Relaxed point defects in Zn2WO4 (C2/c)

Each is one defect in a periodic cell, named by the atoms that it adds and removes. Nearby atoms may have rearranged, and its site needn't be the most stable one. Unless it was free, the lattice is the bulk crystal's, which may come from another functional.

P in place of one O atom (O39PW10Zn20, charge -1), loosely relaxed in r2SCAN:
70
Lattice="0.0965 -5.4507 -8.6601 0.0965 5.4507 -8.6601 9.9551 0 -4.3557" pbc="T T T"
Zn 9.822 0.561 -19.426
O 6.07 0.577 -18.81
Zn 9.423 -1.37 -17.494
Zn 6.925 1.442 -17.221
O 5.066 -0.558 -16.644
W 3.669 1.111 -16.255
O 2.285 -0.565 -15.842
Zn 8.373 1.337 -15.391
Zn 5.951 -1.281 -15.034
O 4.016 0.55 -14.462
O 4.059 -2.237 -14.386
O 7.945 3.248 -14.446
W 2.694 -1.138 -14.065
O 5.239 3.243 -13.822
O 1.352 -2.291 -13.75
O 9.22 -2.255 -13.692
O 9.189 0.564 -13.737
O 1.318 0.434 -13.639
Zn 7.294 -1.248 -13.149
Zn 8.86 -4.124 -12.852
Zn 4.911 1.352 -12.89
O 3.071 -0.574 -12.284
O 6.916 4.918 -12.324
O 6.923 -3.185 -12.24
O 3.016 2.221 -12.241
W 5.578 -4.31 -11.917
W 1.688 1.082 -11.897
W 9.533 1.139 -11.948
O 8.23 2.347 -11.65
O 4.21 -3.207 -11.585
O 8.076 -0.377 -11.594
O 0.347 2.217 -11.561
O 0.235 -0.552 -11.496
Zn 6.326 1.385 -11.05
Zn 2.315 -4.176 -10.973
Zn 7.951 4.189 -10.819
Zn 3.809 -1.339 -10.62
O 9.844 0.593 -10.171
P 9.792 -2.63 -10.134
O 1.911 -2.268 -10.075
O 2.039 0.504 -10.127
O 6.004 3.276 -10.083
W 8.371 -1.064 -9.783
W 4.609 4.337 -9.753
W 0.594 -1.114 -9.719
O 3.273 3.19 -9.457
O 3.195 -4.932 -9.367
O 6.931 -2.086 -9.42
O 7.047 0.73 -9.343
Zn 1.317 4.136 -8.835
Zn 5.147 -1.272 -8.738
Zn 2.857 1.29 -8.493
O 0.993 -0.496 -7.973
O 8.826 -0.451 -7.973
O 4.967 -3.255 -7.889
O 0.956 2.247 -7.922
O 8.861 2.338 -7.913
W 7.527 1.182 -7.6
O 2.345 -3.112 -7.405
O 6.076 -0.462 -7.192
O 6.162 2.287 -7.211
Zn 4.304 1.329 -6.673
Zn 9.767 -1.244 -6.427
Zn 1.774 -1.414 -6.344
O 7.871 0.576 -5.814
W 6.497 -1.078 -5.455
O 5.088 0.561 -5.021
Zn 3.236 -1.237 -4.51
Zn 0.881 1.186 -4.227
O 4.109 -0.535 -2.862

P in place of one O atom (O39PW10Zn20, charge +1), loosely relaxed in r2SCAN:
70
Lattice="0.0965 -5.4507 -8.6601 0.0965 5.4507 -8.6601 9.9551 0 -4.3557" pbc="T T T"
O 6.054 0.614 -18.856
Zn 9.142 0.668 -18.206
Zn 9.557 -1.62 -17.469
Zn 6.849 1.445 -17.208
O 5.123 -0.528 -16.695
W 3.678 1.117 -16.278
O 2.333 -0.535 -15.878
Zn 8.482 1.417 -15.444
Zn 5.915 -1.328 -15.098
O 4.012 0.583 -14.486
O 4.061 -2.218 -14.425
O 8.014 3.242 -14.44
W 2.701 -1.101 -14.105
O 9.149 -2.152 -13.903
O 1.382 -2.273 -13.792
O 5.341 3.237 -13.755
O 9.192 0.625 -13.741
O 1.316 0.523 -13.637
Zn 7 -0.871 -13.126
Zn 8.573 -3.73 -12.866
Zn 4.96 1.346 -12.92
O 6.74 -3.044 -12.325
O 3.087 -0.55 -12.313
O 7.077 5.025 -12.322
O 3.107 2.235 -12.238
W 9.614 1.145 -11.97
W 5.5 -4.282 -11.946
W 1.757 1.115 -11.92
O 4.111 -3.226 -11.608
O 0.238 -0.492 -11.551
O 8.028 -0.36 -11.575
O 0.403 2.27 -11.629
O 8.326 2.343 -11.578
Zn 2.263 -4.158 -10.956
Zn 6.352 1.381 -11.031
P 9.497 -2.925 -10.775
Zn 7.874 4.15 -10.721
Zn 3.794 -1.333 -10.631
O 9.906 0.449 -10.222
O 1.884 -2.277 -10.133
O 2.054 0.503 -10.142
O 6.056 3.289 -10.112
W 8.368 -1.106 -9.86
W 0.589 -1.09 -9.786
W 4.63 4.345 -9.789
O 3.332 3.168 -9.462
O 3.221 -4.944 -9.394
O 6.936 -2.062 -9.431
O 7.092 0.618 -9.356
Zn 1.42 4.119 -8.848
Zn 5.126 -1.234 -8.704
Zn 2.97 1.224 -8.552
O 8.925 -0.623 -8.093
O 0.96 -0.543 -8.013
O 5.007 -3.251 -7.892
O 1.044 2.22 -7.904
O 8.926 2.194 -7.941
W 7.557 1.111 -7.595
O 2.39 -3.078 -7.45
O 6.189 -0.499 -7.169
O 6.246 2.271 -7.245
Zn 4.31 1.323 -6.659
Zn 9.827 -1.255 -6.396
Zn 1.611 -1.579 -6.338
O 8.001 0.581 -5.806
W 6.574 -1.085 -5.405
O 5.117 0.534 -5.044
Zn 3.092 -1.246 -4.466
Zn 1.047 0.848 -4.303
O 4.141 -0.558 -2.902

P in place of one O atom (O39PW10Zn20, charge +3), loosely relaxed in r2SCAN:
70
Lattice="0.0965 -5.4507 -8.6601 0.0965 5.4507 -8.6601 9.9551 0 -4.3557" pbc="T T T"
O 6.1 0.465 -18.794
Zn 9.298 -1.461 -17.637
Zn 6.843 1.308 -17.146
O 5.001 -0.561 -16.65
W 3.608 1.091 -16.257
O 10.05 -0.7 -15.955
O 2.233 -0.56 -15.839
Zn 0.321 1.247 -15.304
Zn 8.293 1.216 -15.29
Zn 6.154 -1.075 -15.153
Zn 9.867 4.083 -15.076
O 4.03 0.5 -14.498
O 3.911 -2.298 -14.373
O 7.975 3.106 -14.353
W 2.618 -1.122 -14.08
O 5.23 3.195 -13.79
O 1.251 -2.225 -13.738
O 1.176 0.539 -13.693
O 9.397 -2.186 -13.598
O 9.364 0.465 -13.585
Zn 7.41 -1.431 -13.204
Zn 8.943 -4.214 -12.963
Zn 4.92 1.301 -12.935
O 2.843 2.451 -12.41
O 7.035 -3.267 -12.279
O 2.973 -0.454 -12.328
O 6.989 4.881 -12.319
W 1.637 1.214 -12.019
W 5.674 -4.344 -11.875
W 9.288 1.225 -11.869
O 4.361 -3.161 -11.567
O 8.113 -0.553 -11.553
O 0.2 2.191 -11.61
O 7.87 2.215 -11.629
Zn 2.471 -4.106 -11.072
Zn 4.175 -1.125 -10.869
Zn 5.972 1.153 -10.842
Zn 7.621 4.126 -10.621
O 9.929 0.531 -10.257
O 2.008 -2.228 -10.178
O 1.891 0.577 -10.219
O 9.885 -2.239 -10.135
O 5.803 3.148 -10.076
W 0.677 -1.096 -9.965
W 8.434 -1.159 -9.777
W 4.475 4.298 -9.739
O 7.207 -2.369 -9.495
O 3.119 -4.931 -9.353
O 7.145 0.469 -9.393
O 3.178 3.141 -9.403
Zn 4.902 -1.27 -8.596
Zn 2.319 1.633 -8.553
Zn 0.842 4.584 -8.63
O 8.892 -0.596 -8.033
O 4.861 -3.231 -7.939
O 8.868 2.154 -7.909
O 0.642 2.43 -7.829
W 7.502 1.047 -7.611
P 3.086 -0.248 -7.416
O 6.111 2.151 -7.323
O 2.154 -3.256 -7.223
O 6.218 -0.636 -7.194
Zn 4.395 1.462 -6.488
Zn 1.572 -1.451 -6.335
O 7.868 0.501 -5.828
W 6.564 -1.178 -5.421
O 5.097 0.471 -4.955
Zn 3.485 -1.136 -4.589
Zn 0.862 1.255 -4.228
O 4.054 -0.497 -2.824

P in place of one O atom (O39PW10Zn20, atomic moments summing to 0.9 μB), loosely relaxed in r2SCAN:
70
Lattice="0.0965 -5.4507 -8.6601 0.0965 5.4507 -8.6601 9.9551 0 -4.3557" pbc="T T T"
O 6.046 0.609 -18.857
Zn 9.169 0.672 -18.247
Zn 9.556 -1.609 -17.471
Zn 6.889 1.442 -17.224
O 5.117 -0.549 -16.694
W 3.698 1.107 -16.277
O 2.339 -0.539 -15.872
Zn 8.493 1.415 -15.451
Zn 5.93 -1.346 -15.104
O 4.019 0.58 -14.478
O 4.068 -2.218 -14.421
O 7.997 3.244 -14.443
W 2.709 -1.102 -14.094
O 9.133 -2.131 -13.906
O 1.387 -2.27 -13.784
O 9.218 0.641 -13.758
O 5.321 3.242 -13.77
O 1.341 0.51 -13.627
Zn 7.049 -0.883 -13.157
Zn 4.976 1.346 -12.924
Zn 8.589 -3.74 -12.834
O 6.713 -3.035 -12.332
O 3.105 -0.557 -12.301
O 7.038 5.018 -12.32
O 3.119 2.229 -12.237
W 9.611 1.154 -11.968
W 5.492 -4.282 -11.949
W 1.767 1.111 -11.914
O 4.091 -3.24 -11.603
O 0.255 -0.492 -11.552
O 8.076 -0.349 -11.621
O 0.421 2.277 -11.625
O 8.318 2.363 -11.599
Zn 2.253 -4.161 -10.955
Zn 6.373 1.386 -11.046
P 9.53 -2.951 -10.797
Zn 7.876 4.159 -10.731
Zn 3.786 -1.35 -10.61
O 9.887 0.5 -10.22
O 1.871 -2.284 -10.128
O 2.065 0.502 -10.136
O 6.05 3.294 -10.116
W 8.335 -1.093 -9.876
W 0.583 -1.083 -9.777
W 4.621 4.343 -9.794
O 3.317 3.174 -9.469
O 3.222 -4.945 -9.394
O 6.937 -2.105 -9.385
O 7.083 0.661 -9.356
Zn 1.399 4.124 -8.842
Zn 5.153 -1.26 -8.721
Zn 2.941 1.234 -8.528
O 8.881 -0.572 -8.043
O 0.958 -0.536 -8.004
O 5.038 -3.283 -7.88
O 1.045 2.233 -7.91
O 8.927 2.217 -7.926
W 7.574 1.106 -7.6
O 2.434 -3.068 -7.469
O 6.161 -0.489 -7.17
O 6.241 2.257 -7.228
Zn 4.324 1.329 -6.676
Zn 9.815 -1.223 -6.401
Zn 1.567 -1.634 -6.321
O 7.973 0.588 -5.789
W 6.559 -1.078 -5.415
O 5.095 0.533 -5.044
Zn 3.092 -1.254 -4.481
Zn 1.008 0.797 -4.277
O 4.122 -0.565 -2.903

P in place of one O atom (O39PW10Zn20, charge +2, atomic moments summing to 0.8 μB), loosely relaxed in r2SCAN:
70
Lattice="0.0965 -5.4507 -8.6601 0.0965 5.4507 -8.6601 9.9551 0 -4.3557" pbc="T T T"
O 6.087 0.453 -18.767
Zn 9.319 -1.383 -17.557
Zn 6.831 1.351 -17.142
O 4.984 -0.582 -16.652
W 3.597 1.055 -16.289
O 10.071 -0.474 -15.973
O 2.23 -0.576 -15.828
Zn 8.29 1.231 -15.312
Zn 0.26 1.194 -15.238
Zn 6.055 -1.055 -15.091
O 4.014 0.543 -14.504
O 8.008 3.151 -14.363
O 3.966 -2.213 -14.339
W 2.619 -1.084 -14.044
O 5.271 3.218 -13.775
O 1.275 -2.213 -13.719
O 9.271 -2.249 -13.657
O 9.218 0.468 -13.659
O 1.239 0.571 -13.685
Zn 7.329 -1.413 -13.175
Zn 8.916 -4.24 -12.913
Zn 4.881 1.331 -12.907
O 2.863 2.41 -12.367
O 3.003 -0.452 -12.296
O 7.034 4.904 -12.296
O 7.016 -3.221 -12.19
W 1.617 1.199 -11.949
W 9.304 1.204 -11.931
W 5.676 -4.341 -11.843
O 7.965 2.284 -11.652
O 8.082 -0.521 -11.563
O 0.229 2.262 -11.611
O 4.319 -3.204 -11.549
Zn 2.435 -4.175 -11.092
Zn 6.022 1.163 -10.872
Zn 4.086 -1.193 -10.76
Zn 7.702 4.148 -10.612
O 9.881 -2.203 -10.251
O 9.893 0.546 -10.275
O 1.935 -2.279 -10.188
O 1.886 0.539 -10.157
O 5.877 3.163 -10.073
W 0.587 -1.164 -9.956
W 8.464 -1.136 -9.789
W 4.503 4.256 -9.752
O 7.254 -2.353 -9.472
O 3.119 -5.003 -9.386
O 7.157 0.498 -9.393
O 3.264 3.04 -9.362
Zn 0.95 4.465 -8.668
Zn 4.781 -1.218 -8.491
Zn 2.471 1.452 -8.489
O 4.835 -3.249 -7.958
O 8.92 -0.564 -8.044
O 8.864 2.199 -7.908
O 0.748 2.302 -7.894
W 7.515 1.066 -7.616
O 2.125 -3.299 -7.342
O 6.12 2.162 -7.318
O 6.236 -0.619 -7.187
Zn 1.267 -1.48 -7.124
P 3.151 -0.289 -6.973
Zn 9.766 -1.338 -6.417
Zn 4.437 1.55 -6.412
O 7.907 0.52 -5.835
W 6.588 -1.146 -5.409
O 5.217 0.527 -4.947
Zn 3.44 -1.169 -4.642
Zn 0.845 1.245 -4.266
O 4.078 -0.565 -2.855
